Relaxed point defects in AgAuS2 (C2/m)

Each is one defect in a periodic cell, named by the atoms that it adds and removes. Nearby atoms may have rearranged, and its site needn't be the most stable one. Unless it was free, the lattice is the bulk crystal's, which may come from another functional.

One Ag vacancy (Ag14Au15S30), relaxed in r2SCAN:
59
Lattice="-1.8178 8.8094 -5.9915 -3.6356 0 -11.983 -13.6359 17.6188 -5.3957" pbc="T T T"
Au -16.209 22.902 -20.477
S -11.597 15.858 -19.228
S -15.496 21.149 -19.037
Ag -9.394 14.087 -17.773
Ag -13.408 15.917 -17.611
Ag -13.408 19.321 -17.611
S -7.226 8.809 -16.32
S -11.159 14.092 -16.11
S -11.17 17.619 -16.102
S -15.131 15.844 -15.905
S -15.131 19.394 -15.905
S -15.086 22.913 -15.908
Au -6.552 7.055 -14.893
Au -6.552 10.564 -14.893
Au -10.454 12.331 -14.681
Au -10.454 15.855 -14.681
Au -14.428 17.619 -14.489
Au -14.391 21.146 -14.485
S -5.821 5.294 -13.454
S -5.854 8.809 -13.467
S -9.748 14.092 -13.252
S -9.779 10.57 -13.237
S -13.702 15.861 -13.061
S -13.702 19.376 -13.061
S -13.679 22.898 -13.045
Ag -3.636 3.476 -11.983
Ag -3.636 7.021 -11.983
Ag -7.599 8.809 -11.787
Ag -7.576 12.341 -11.782
Ag -11.513 14.087 -11.588
Ag -11.491 17.619 -11.583
S -5.411 3.53 -10.325
S -5.387 7.052 -10.309
S -5.387 10.567 -10.309
S -9.341 12.337 -10.118
S -9.31 15.858 -10.134
S -13.235 17.619 -9.903
S -13.268 21.134 -9.917
Au -4.698 5.283 -8.885
Au -4.661 8.809 -8.881
Au -8.636 10.573 -8.689
Au -8.636 14.098 -8.689
Au -12.538 15.865 -8.477
Au -12.538 19.373 -8.477
S -4.004 3.515 -7.462
S -3.958 7.035 -7.465
S -3.958 10.584 -7.465
S -7.92 8.809 -7.268
S -7.93 12.337 -7.261
S -11.864 17.619 -7.05
Ag -1.818 1.788 -5.991
Ag -1.818 5.333 -5.991
Ag -5.681 7.107 -5.759
Ag -5.681 10.511 -5.759
Ag -9.696 12.341 -5.597
S -3.593 5.279 -4.333
S -7.492 10.57 -4.142
Au -2.88 3.527 -2.893
Au -6.818 8.809 -2.698
